Relaxed structures from a DFT study of these cases:
- bulk polar (Pca21) HfO2; stress-free
- bulk cubic perovskite SrVO3; stress-free
- a shorted capacitor of polar (Pca21) HfO2 (001) between SrO-ended SrVO3(001) electrodes; 8 cation planes thick, cubic perovskite SrVO3 strained to fit the film, abrupt single-domain model

They can include metastable forms, forms that only their symmetry keeps from distorting, and reference structures, such as a clean host or a free molecule. Many lattices were held, and may come from another functional. Learned potentials proposed many of the starting structures, and made any amorphous part.

A periodic stack of film and electrode (16 Hf, 52 O, 8 Sr and 6 V atoms), relaxed in r2SCAN+rVV10 with its third lattice vector free:
82
Lattice="0 5.0118 0 -5.2214 0 0 -2.4366 -0.0023 35.2524" pbc="T T T"
O -1.944 0.901 0.489
O -4.554 1.591 0.492
O -1.259 3.542 1.282
O -3.87 3.959 1.283
Hf -5.043 2.555 2.484
Hf -2.433 4.941 2.486
O -0.666 0.846 3.111
O -3.277 1.639 3.112
O -1.364 3.531 3.742
O -3.974 3.964 3.742
Hf -2.782 2.598 5.01
Hf -5.393 4.896 5.01
O -1.945 0.853 5.624
O -4.555 1.628 5.625
O -1.246 3.53 6.255
O -3.856 3.964 6.255
Hf -5.046 2.584 7.521
Hf -2.436 4.911 7.52
O -0.662 0.847 8.134
O -3.273 1.636 8.136
O -1.365 3.529 8.766
O -3.976 3.967 8.766
Hf -2.789 2.591 10.031
Hf -5.399 4.907 10.03
O -1.965 0.835 10.618
O -4.576 1.652 10.62
O -1.255 3.524 11.282
O -3.866 3.977 11.282
Hf -5.04 2.579 12.527
Hf -2.43 4.926 12.525
O -5.833 0.792 13.05
O -3.222 1.703 13.051
O -1.342 3.511 13.809
O -3.952 4 13.808
Hf -2.815 2.613 15.013
Hf -5.425 4.902 15.01
O -2.047 0.778 15.365
O -4.66 1.728 15.362
O -1.348 3.494 16.365
O -3.959 4.028 16.364
Hf -2.468 0.067 17.349
Hf -5.08 2.445 17.347
O -5.728 0.569 17.599
O -3.118 1.943 17.591
O -5.283 2.675 19.364
O -2.67 4.865 19.369
Sr -5.269 0.047 19.962
Sr -2.662 2.48 19.951
O -4.019 1.196 21.827
O -6.628 1.338 21.763
O -3.876 3.697 21.829
O -6.488 3.848 21.888
V -2.645 0.009 22.011
V -5.255 2.528 22.015
O -2.637 0.037 23.881
O -5.247 2.5 23.882
Sr -2.641 2.528 23.942
Sr -5.25 0.01 23.951
O -6.356 1.075 25.93
O -3.745 1.46 25.921
O -6.733 3.58 25.891
O -4.122 3.967 25.897
V -2.628 0.014 25.971
V -5.238 2.522 25.973
O -5.225 2.55 27.906
O -2.618 4.988 27.909
Sr -5.25 0.011 27.985
Sr -2.639 2.516 27.971
O -4.115 1.037 29.898
O -6.724 1.479 29.864
V -2.596 0.04 30.081
V -5.209 2.475 30.087
O -3.685 3.547 30.053
O -6.297 3.978 30.081
O -2.602 0.193 31.883
O -5.221 2.323 31.885
Sr -2.553 2.649 32.191
Sr -5.163 4.877 32.203
O -3.88 3.647 34.014
O -6.491 3.856 34.015
Hf -5.206 2.748 35.242
Hf -2.595 4.752 35.244
